Relaxed surfaces of Co2N3C (P-4m2)

Miller indices refer to the conventional cell with roughly a = 3.0 Å, c = 6.9 Å. A slab's termination, or an adsorbate's site, needn't be the most stable one. Unless it was free, the lattice is the bulk crystal's, which may come from another functional.

A (100) slab (4 C, 8 Co and 12 N atoms, net moment 0.6 μB), relaxed in r2SCAN with the first 12 atoms held:
24
Lattice="3.129 0 0 0 6.8839 0 0 0 24.9716" pbc="T T F"
N 0 0 10.139
Co 1.565 1.006 10.139
N 1.565 2.219 11.704
C 1.565 3.442 11.704
N 1.565 4.665 11.704
Co 0 5.878 11.704
N 0 0 13.268
Co 1.565 1.006 13.268
N 1.565 2.219 14.833
C 1.565 3.442 14.833
N 1.565 4.665 14.833
Co 0 5.878 14.833
N 0 0.329 7.124
Co 1.565 0.983 7.487
N 1.565 4.826 8.424
Co 0 6.031 8.517
C 1.565 3.61 8.551
N 1.565 2.397 8.693
N 0 0.072 16.352
Co 1.565 1.09 16.459
N 1.565 2.419 17.846
Co 0 5.878 17.792
C 1.565 3.598 18.003
N 1.565 4.851 18.158

A (100) slab (8 C, 16 Co and 24 N atoms, net moment 1.1 μB), relaxed in r2SCAN with the first 20 atoms held:
48
Lattice="3.129 0 0 0 13.7678 0 0 0 26.5361" pbc="T T F"
N 1.565 2.219 11.704
C 1.565 3.442 11.704
N 1.565 4.665 11.704
Co 0 5.878 11.704
N 1.565 9.103 11.704
C 1.565 10.326 11.704
N 1.565 11.549 11.704
Co 0 12.762 11.704
N 0 0 13.268
Co 1.565 1.006 13.268
N 0 6.884 13.268
Co 1.565 7.89 13.268
N 1.565 2.219 14.833
C 1.565 3.442 14.833
N 1.565 4.665 14.833
Co 0 5.878 14.833
N 1.565 9.103 14.833
C 1.565 10.326 14.833
N 1.565 11.549 14.833
Co 0 12.762 14.833
N 0 0.269 7.124
Co 1.565 0.935 7.484
N 1.565 4.867 8.304
C 1.565 3.642 8.445
N 1.565 11.755 8.455
Co 0 12.889 8.55
N 1.565 2.44 8.62
C 1.565 10.509 8.616
Co 0 5.941 8.726
N 1.565 9.322 8.736
Co 1.565 1.055 10.085
Co 1.565 7.979 10.094
N 0 0.044 10.16
N 0 6.968 10.195
N 0 0.084 16.341
Co 1.565 1.095 16.442
N 0 6.927 16.376
Co 1.565 7.939 16.451
N 1.565 2.438 17.8
Co 0 12.825 17.811
C 1.565 3.625 17.921
N 1.565 9.324 17.916
Co 0 6.006 17.986
N 1.565 4.871 18.081
C 1.565 10.525 18.091
N 1.565 11.751 18.233
Co 1.565 7.819 19.052
N 0 7.153 19.412

A (101) slab (4 C, 8 Co and 12 N atoms, net moment 0.4 μB), relaxed in r2SCAN with the first 12 atoms held:
24
Lattice="3.129 0 0 0 7.5617 0 0 0 24.0799" pbc="T T F"
N 1.565 0.078 9.859
C 1.565 1.191 10.365
N 0 4.972 10.365
Co 1.565 5.888 10.781
N 1.565 2.305 10.871
Co 0 3.409 11.373
N 1.565 6.345 12.707
N 0 3.677 13.213
C 1.565 7.458 13.213
Co 1.565 4.593 13.63
N 1.565 1.01 13.719
Co 0 2.114 14.221
N 1.565 1.496 7.207
C 1.565 2.64 7.563
N 0 6.389 7.7
Co 1.565 7.318 7.85
N 1.565 3.829 7.931
Co 0 4.848 8.505
N 1.565 5.219 15.571
Co 1.565 3.357 16.035
N 0 2.461 16.101
C 1.565 6.244 16.216
Co 0 0.872 16.943
N 1.565 7.301 16.86

A (201) slab (7 C, 14 Co and 21 N atoms, net moment 0.6 μB), relaxed in r2SCAN with the first 16 atoms held:
42
Lattice="3.129 0 0 0 14.1189 0 0 0 24.4763" pbc="T T F"
Co 1.565 0.287 10.284
N 1.565 8.53 10.553
C 1.565 9.722 10.824
N 1.565 10.915 11.095
Co 0 12.098 11.364
N 0 6.019 11.587
Co 1.565 7 11.81
N 1.565 1.123 12.079
C 1.565 2.316 12.35
N 1.565 3.509 12.621
Co 0 4.692 12.89
N 0 12.732 13.112
Co 1.565 13.713 13.335
N 1.565 7.836 13.604
C 1.565 9.029 13.875
N 1.565 10.222 14.146
N 0 0.232 7.186
Co 1.565 0.806 7.674
N 1.565 9.393 7.717
C 1.565 10.577 7.848
N 1.565 11.829 7.956
Co 0 12.905 8.307
N 0 6.851 8.636
Co 1.565 7.779 8.697
N 1.565 1.935 9.161
C 1.565 3.152 9.291
N 1.565 4.363 9.446
Co 0 5.555 9.787
N 0 13.425 10.09
Co 0 11.405 14.381
N 0 5.399 14.6
Co 1.565 6.36 14.922
N 1.565 0.567 15.12
C 1.565 1.706 15.533
Co 0 4.013 15.754
N 1.565 2.874 15.936
Co 1.565 12.946 15.928
N 0 12.086 16.173
N 1.565 7.246 16.625
C 1.565 8.361 17.041
Co 0 10.616 17.258
N 1.565 9.546 17.475

A (112) slab (6 C, 12 Co and 18 N atoms), relaxed in r2SCAN with the first 14 atoms held:
36
Lattice="4.4251 0 0 0 8.1835 0 0 0 24.6488" pbc="T T F"
N 2.213 1.531 10.194
N 0 6.461 10.732
Co 3.319 4.842 11.007
N 0 3.398 11.394
C 0 7.49 11.394
Co 3.319 1.953 11.78
N 0 0.335 12.055
N 2.213 5.264 12.594
Co 1.106 3.646 12.868
N 2.213 2.201 13.255
C 2.213 6.293 13.255
Co 1.106 0.757 13.642
N 2.213 7.322 13.916
N 0 4.068 14.455
N 4.119 0.712 6.888
C 4.315 1.705 7.535
Co 3.519 7.267 7.578
N 4.325 5.698 7.746
N 0.098 2.745 8.19
Co 3.453 4.317 8.253
N 2.118 7.665 8.862
Co 1.075 6.011 9.111
C 2.162 0.504 9.538
N 2.199 4.596 9.531
Co 1.062 3.139 9.861
Co 3.275 2.46 14.788
N 4.411 1.003 15.118
C 4.376 5.095 15.111
Co 3.287 7.77 15.537
N 4.333 6.118 15.787
Co 1.24 1.284 16.394
N 2.312 2.853 16.46
N 2.107 8.082 16.899
C 2.104 3.892 17.117
Co 1.308 6.511 17.073
N 1.91 4.884 17.766
